Relaxed structures: P213 PtAl(111) on Fm-3m Co2FeAl(111)

1 cell of PtAl(111) on 3 of Co2FeAl(111), with [1-10] along [1-21]; the film is strained by +0.4% and +0.4% in the plane and −0.2% along its normal. The learned potential PET-MAD placed the film on the substrate, for up to three pairs of terminations. DFT then relaxed up to 6 Å on each side of the interface, with the rest of the substrate held and the rest of the film rigid, and the same atoms of each slab alone.

The interface (32 Al, 24 Co, 12 Fe and 20 Pt atoms), relaxed in r2SCAN+rVV10:
88
Lattice="0 6.9121 0 -5.986 -3.456 0 0 0 40.32" pbc="T T F"
Al -3.991 -2.304 7.216
Al -1.995 1.152 7.216
Al 0 4.608 7.216
Co -1.995 -1.152 8.03
Co -3.991 2.304 8.03
Co 0 2.304 8.03
Fe -3.991 0 8.845
Fe 0 0 8.845
Fe -1.995 3.456 8.845
Co -3.991 -2.304 9.659
Co -1.995 1.152 9.659
Co 0 4.608 9.659
Al -1.995 -1.152 10.474
Al -3.991 2.304 10.474
Al 0 2.304 10.474
Co -3.991 0 11.289
Co 0 0 11.289
Co -1.995 3.456 11.289
Fe -3.991 -2.304 12.103
Fe -1.995 1.152 12.103
Fe 0 4.608 12.103
Co -1.995 -1.152 12.918
Co -3.991 2.304 12.918
Co 0 2.304 12.918
Al -3.991 0 13.732
Al 0 0 13.732
Al -1.995 3.456 13.732
Co -3.991 -2.302 14.554
Co -1.993 1.152 14.553
Co -0.001 4.606 14.554
Fe -5.985 -1.153 15.379
Fe -3.99 2.304 15.354
Fe -1.994 5.759 15.361
Co -3.98 0.004 16.186
Co -5.985 3.445 16.186
Co -2.003 3.461 16.186
Al -4.002 -2.292 16.989
Al -1.977 1.155 16.989
Al -0.004 4.59 16.99
Co -3.989 2.303 17.774
Co -5.984 -1.153 17.867
Co -1.994 5.758 17.852
Fe -3.97 -0.001 18.593
Fe -2.003 3.468 18.596
Fe -0.005 6.896 18.592
Co -4.071 -2.277 19.434
Co -5.965 1.068 19.436
Co -1.926 1.205 19.434
Pt -3.985 2.303 20.335
Al -1.994 5.756 20.324
Pt -4.348 -0.425 21.223
Pt -0.184 0.521 21.223
Pt -1.442 3.352 21.225
Al -2.56 1.195 22.117
Al -5.659 1.619 22.118
Al -3.741 4.092 22.116
Pt -1.992 5.757 23.014
Al -5.98 -1.156 23.127
Pt -4.234 0.563 24.032
Pt -2.357 2.956 24.033
Pt -5.365 3.384 24.031
Al -3.621 -1.814 24.913
Al -1.746 0.585 24.913
Al -0.605 4.676 24.912
Pt -5.982 -1.155 25.77
Al -3.986 2.303 25.952
Pt -3.376 -0.08 26.832
Pt -2.228 4.024 26.834
Pt -0.369 6.42 26.834
Al -4.602 -2.233 27.708
Al -5.738 0.58 27.707
Al -1.621 1.644 27.707
Pt -3.985 2.302 28.564
Al -1.994 5.758 28.756
Pt -4.389 -0.501 29.639
Pt -0.228 0.598 29.639
Pt -1.358 3.358 29.638
Al -2.627 1.242 30.488
Al -5.585 1.654 30.487
Al -3.75 4.009 30.488
Pt -1.99 5.757 31.299
Al -5.982 -1.151 31.665
Pt -4.186 0.552 32.505
Pt -2.37 3.008 32.503
Pt -5.406 3.35 32.5
Al -3.732 -1.82 33.144
Al -1.699 0.686 33.143
Al -0.542 4.589 33.144

The strained slab of P213 PtAl(111) alone (20 Al and 20 Pt atoms), relaxed in r2SCAN+rVV10:
40
Lattice="0 6.9121 0 -5.986 -3.456 0 0 0 25.92" pbc="T T F"
Pt -3.982 2.294 6.577
Al -1.984 5.756 6.701
Pt -4.33 -0.543 7.46
Pt -0.276 0.573 7.453
Pt -1.347 3.418 7.455
Al -2.583 1.222 8.245
Al -5.616 1.628 8.243
Al -3.746 4.048 8.24
Al -5.978 -1.154 9.335
Pt -1.987 5.761 9.26
Pt -4.228 0.586 10.21
Pt -2.374 2.947 10.213
Pt -5.343 3.373 10.214
Al -3.623 -1.817 11.113
Al -1.746 0.592 11.116
Al -0.595 4.67 11.11
Pt -5.981 -1.158 11.964
Al -3.985 2.3 12.146
Pt -3.374 -0.083 13.026
Pt -2.227 4.021 13.029
Pt -0.367 6.417 13.028
Al -4.601 -2.236 13.902
Al -5.736 0.577 13.901
Al -1.62 1.64 13.901
Pt -3.984 2.299 14.758
Al -1.993 5.755 14.95
Pt -4.388 -0.505 15.833
Pt -0.227 0.594 15.833
Pt -1.357 3.355 15.832
Al -2.626 1.239 16.682
Al -5.584 1.651 16.681
Al -3.749 4.006 16.682
Pt -1.989 5.754 17.493
Al -5.981 -1.154 17.859
Pt -4.184 0.549 18.699
Pt -2.368 3.004 18.697
Pt -5.405 3.347 18.694
Al -3.73 -1.823 19.338
Al -1.698 0.683 19.337
Al -0.541 4.586 19.338

The interface (32 Al, 24 Co, 12 Fe and 20 Pt atoms), relaxed in r2SCAN+rVV10:
88
Lattice="0 6.9121 0 -5.986 -3.456 0 0 0 40.32" pbc="T T F"
Co -3.991 0 7.174
Co 0 0 7.174
Co -1.995 3.456 7.174
Al -3.991 -2.304 7.989
Al -1.995 1.152 7.989
Al 0 4.608 7.989
Co -1.995 -1.152 8.803
Co -3.991 2.304 8.803
Co 0 2.304 8.803
Fe -3.991 0 9.618
Fe 0 0 9.618
Fe -1.995 3.456 9.618
Co -3.991 -2.304 10.433
Co -1.995 1.152 10.433
Co 0 4.608 10.433
Al -1.995 -1.152 11.247
Al -3.991 2.304 11.247
Al 0 2.304 11.247
Co -3.991 0 12.062
Co 0 0 12.062
Co -1.995 3.456 12.062
Fe -3.991 -2.304 12.876
Fe -1.995 1.152 12.876
Fe 0 4.608 12.876
Co -1.995 -1.152 13.691
Co -3.991 2.304 13.691
Co 0 2.304 13.691
Al -3.986 0.001 14.496
Al -0.002 0.002 14.497
Al -1.995 3.452 14.496
Co -5.985 1.151 15.318
Co -3.989 4.607 15.325
Co -1.994 1.152 15.354
Fe -5.978 -1.15 16.13
Fe -3.995 2.307 16.13
Fe -1.994 5.753 16.131
Co -3.976 0.007 16.968
Co -0.012 0.006 16.97
Co -1.992 3.44 16.969
Al -5.984 1.151 17.714
Al -3.989 4.607 17.734
Al -1.994 1.151 17.813
Co -5.914 -1.129 18.643
Co -4.044 2.351 18.645
Co -2.007 5.686 18.644
Fe -3.853 0.071 19.357
Fe -0.13 0.081 19.357
Fe -1.998 3.302 19.357
Pt -5.982 1.153 20.277
Al -3.988 4.606 20.43
Pt -2.181 -0.641 21.255
Pt -0.347 1.883 21.254
Pt -3.446 2.208 21.256
Al -4.551 0.048 22.148
Al -5.742 2.943 22.148
Al -1.666 3.918 22.149
Al -1.99 1.149 23.148
Pt -3.986 4.606 23.071
Pt -4.355 1.804 24.06
Pt -0.242 2.872 24.059
Pt -1.373 5.687 24.057
Al -5.621 -2.966 24.949
Al -3.741 -0.561 24.95
Al -2.598 3.523 24.949
Pt -1.992 1.151 25.801
Al -5.982 1.153 25.983
Pt -5.371 -1.23 26.863
Pt -4.224 2.874 26.865
Pt -2.365 5.27 26.865
Al -0.612 0.073 27.738
Al -3.617 0.494 27.738
Al -1.747 2.886 27.738
Pt -5.981 1.152 28.594
Al -3.99 4.608 28.787
Pt -2.224 -0.553 29.669
Pt -0.399 1.804 29.67
Pt -3.354 2.208 29.669
Al -4.623 0.092 30.518
Al -5.746 2.859 30.519
Al -1.595 3.96 30.518
Pt -3.986 4.607 31.33
Al -1.992 1.155 31.696
Pt -4.365 1.858 32.534
Pt -0.195 2.858 32.536
Pt -1.416 5.656 32.531
Al -5.728 -2.97 33.174
Al -3.695 -0.464 33.174
Al -2.538 3.439 33.175

The interface (32 Al, 24 Co, 12 Fe and 20 Pt atoms), relaxed in r2SCAN+rVV10:
88
Lattice="0 6.9121 0 -5.986 -3.456 0 0 0 40.32" pbc="T T F"
Al -3.991 -2.304 6.926
Al -1.995 1.152 6.926
Al 0 4.608 6.926
Co -1.995 -1.152 7.74
Co -3.991 2.304 7.74
Co 0 2.304 7.74
Fe -3.991 0 8.555
Fe 0 0 8.555
Fe -1.995 3.456 8.555
Co -3.991 -2.304 9.369
Co -1.995 1.152 9.369
Co 0 4.608 9.369
Al -1.995 -1.152 10.184
Al -3.991 2.304 10.184
Al 0 2.304 10.184
Co -3.991 0 10.998
Co 0 0 10.998
Co -1.995 3.456 10.998
Fe -3.991 -2.304 11.813
Fe -1.995 1.152 11.813
Fe 0 4.608 11.813
Co -1.995 -1.152 12.628
Co -3.991 2.304 12.628
Co 0 2.304 12.628
Al -3.991 0 13.442
Al 0 0 13.442
Al -1.995 3.456 13.442
Co -1.996 1.151 14.268
Co -3.989 4.607 14.268
Co 0 4.61 14.269
Fe -5.985 -1.153 15.066
Fe -3.989 2.303 15.09
Fe -1.994 5.76 15.077
Co -5.985 -3.451 15.888
Co -3.994 -0.005 15.888
Co -1.987 3.453 15.888
Al -1.999 1.128 16.706
Al -3.967 4.613 16.707
Al -0.014 4.623 16.707
Co -5.984 -1.154 17.521
Co -3.987 2.302 17.564
Co -1.993 5.758 17.673
Fe -4.043 0.042 18.287
Fe -2.002 3.384 18.287
Fe -5.917 3.479 18.288
Co -2.015 1.009 19.143
Co -3.85 4.657 19.146
Co -0.104 4.695 19.145
Al -5.981 -1.157 19.945
Pt -4.089 0.442 20.813
Pt -2.323 3.139 20.811
Pt -5.54 3.318 20.813
Al -3.695 -1.857 21.689
Al -1.741 0.671 21.687
Al -0.53 4.628 21.689
Pt -5.98 -1.157 22.616
Al -3.983 2.299 22.681
Pt -3.364 -0.075 23.597
Pt -2.236 4.022 23.598
Pt -0.363 6.409 23.599
Al -4.59 -2.242 24.487
Al -5.733 0.588 24.487
Al -1.627 1.64 24.487
Pt -3.984 2.3 25.341
Al -1.987 5.757 25.519
Pt -4.356 -0.494 26.4
Pt -0.229 0.566 26.401
Pt -1.377 3.373 26.398
Al -2.603 1.22 27.274
Al -5.608 1.641 27.273
Al -3.739 4.034 27.273
Pt -1.988 5.755 28.141
Al -5.978 -1.155 28.323
Pt -4.23 0.572 29.191
Pt -2.362 2.951 29.192
Pt -5.358 3.381 29.191
Al -3.59 -1.806 30.064
Al -1.749 0.555 30.063
Al -0.626 4.694 30.064
Pt -5.977 -1.155 30.964
Al -3.985 2.3 31.043
Pt -3.394 -0.198 32.038
Pt -2.111 4.062 32.041
Pt -0.453 6.498 32.038
Al -4.52 -2.309 32.809
Al -5.705 0.686 32.809
Al -1.717 1.617 32.809
Pt -3.979 2.303 33.417

The strained slab of P213 PtAl(111) alone (20 Al and 20 Pt atoms), relaxed in r2SCAN+rVV10:
40
Lattice="0 6.9121 0 -5.986 -3.456 0 0 0 26.88" pbc="T T F"
Al -5.974 -1.149 6.821
Pt -4.229 0.596 7.553
Pt -2.372 2.946 7.553
Pt -5.346 3.378 7.561
Al -3.606 -1.786 8.22
Al -1.731 0.568 8.221
Al -0.63 4.682 8.222
Pt -5.982 -1.145 9.35
Al -3.981 2.308 9.422
Pt -3.338 -0.081 10.262
Pt -2.233 4.061 10.258
Pt -0.386 6.404 10.265
Al -4.582 -2.236 11.158
Al -5.737 0.603 11.163
Al -1.633 1.642 11.163
Pt -3.987 2.306 12.013
Al -1.988 5.762 12.193
Pt -4.357 -0.49 13.075
Pt -0.231 0.57 13.075
Pt -1.378 3.378 13.073
Al -2.605 1.225 13.948
Al -5.61 1.646 13.948
Al -3.74 4.039 13.947
Pt -1.989 5.76 14.815
Al -5.979 -1.15 14.998
Pt -4.231 0.577 15.866
Pt -2.363 2.956 15.866
Pt -5.359 3.386 15.865
Al -3.591 -1.802 16.738
Al -1.751 0.56 16.737
Al -0.627 4.699 16.738
Pt -5.978 -1.15 17.639
Al -3.986 2.305 17.718
Pt -3.395 -0.193 18.712
Pt -2.112 4.067 18.715
Pt -0.454 6.502 18.712
Al -4.521 -2.304 19.483
Al -5.706 0.69 19.483
Al -1.718 1.622 19.483
Pt -3.98 2.307 20.091
